Relaxed structures from a DFT study of these cases:
- a full inhibitor layer of butylphosphonic acid (bound by BuPO3H2 + OH* → PC4H10O3* + H2O) on amorphous Al2O3 with 7.2 OH per nm²
- an inhibitor layer of butylphosphonic acid (bound by BuPO3H2 + OH* → PC4H10O3* + H2O) on amorphous Al2O3 with 7.2 OH per nm²

They can include metastable forms and reference structures, such as a clean host or a free molecule. Learned potentials proposed many of the starting structures, and made any amorphous part.

A slab (Al36H14O61), relaxed in r2SCAN+rVV10 with the first 52 atoms held:
111
Lattice="10.3634 0 0 -0.0736 10.699 0 0 0 32.5" pbc="T T F"
H 0.559 4.656 6
H 9.607 0.713 6.199
H 5.632 10.403 6.731
O 0.467 5.129 6.829
O 9.748 10.666 6.761
H 9.216 6.821 7.071
O 5.081 10.394 7.52
H 5.85 3.325 7.611
H 1.074 0.032 7.696
O 8.667 6.339 7.703
O 9.895 2.857 7.856
O 7.309 9.059 7.923
O 7.394 1.112 8.008
O 5.21 2.731 8.013
O 2.407 3.369 8.13
Al 9.449 4.684 8.081
Al 1.776 5.05 8.104
O 2.843 6.349 8.106
Al 8.641 10.293 8.097
O 1.708 0.529 8.281
Al 1.059 2.227 8.485
Al 5.694 1.061 8.626
O 7.882 4.029 8.639
O 9.609 8.793 8.656
Al 8.473 2.212 8.85
Al 5.698 9.097 8.78
Al 8.071 7.672 8.858
O 3.776 9.044 9.201
Al 3.864 3.176 9.336
O 0.419 4.942 9.326
O 9.387 0.712 9.424
Al 3.141 7.388 9.432
O 4.031 1.361 9.509
O 6.329 7.542 9.528
Al 2.936 10.63 9.5
O 5.972 10.427 9.972
Al 6.879 4.149 10.114
O 0.801 2.328 10.245
O 5.134 4.168 10.174
Al 10.305 8.272 10.16
O 1.593 7.613 10.329
O 9.011 7.104 10.36
O 7.605 2.534 10.503
O 2.728 4.054 10.619
Al 0.226 0.58 10.739
O 4.096 6.629 10.674
Al 0.954 4.024 10.781
O 1.936 10.629 10.955
O 7.274 5.504 11.122
Al 5.875 6.843 11.183
O 9.971 9.604 11.252
Al 4.009 4.947 11.604
Al 5.888 10.123 11.642
Al 8.892 5.934 11.7
O 10.054 4.546 11.952
Al 8.016 1.818 12.088
Al 1.987 7.267 12.083
O 9.745 1.33 12.21
O 6.371 8.449 12.191
O 4.388 10.533 12.502
O 6.892 0.552 12.575
O 2.476 5.649 12.569
O 5.234 5.971 12.621
O 0.264 7.42 12.662
Al 2.552 10.396 12.69
O 4.513 3.569 12.77
Al 10.093 9.122 12.897
O 2.732 8.533 13.064
O 7.633 3.125 13.179
O 2.307 1.427 13.323
O 8.61 5.926 13.511
O 0.876 10.225 13.533
Al 0.396 1.205 13.711
Al 3.492 2.588 13.832
Al 6.012 3.333 13.782
Al 9.669 4.357 13.808
Al 7.06 8.505 13.871
Al 5.339 0.232 14.047
O 8.811 8.617 13.961
O 0.301 2.913 14.343
Al 2.265 5.353 14.312
Al 5.127 6.14 14.325
O 5.07 1.911 14.497
O 0.545 5.509 14.532
Al 9.955 7.036 14.459
H 1.244 3.25 14.658
O 2.621 3.737 14.799
O 6.487 7.144 14.806
O 6.615 9.989 14.786
O 9.394 0.921 14.92
O 6.044 4.714 14.918
O 3.489 6.567 14.879
Al 2.842 8.333 14.934
O 3.877 9.99 14.907
Al 7.64 5.626 15.094
O 0.977 8.042 15.173
O 8.653 4.134 15.343
Al 8.042 10.65 15.652
Al 9.167 2.509 15.863
O 8.852 6.738 15.942
H 3.879 10.059 15.879
H 0.826 8.371 16.068
H 8.568 7.583 16.347
O 7.607 1.556 16.362
O 3 8.616 16.691
O 8.488 9.414 16.787
H 7.003 1.767 17.073
O 10.115 2.461 17.292
H 3.036 7.874 17.293
H 0.317 3.191 17.538
H 8.966 9.666 17.578
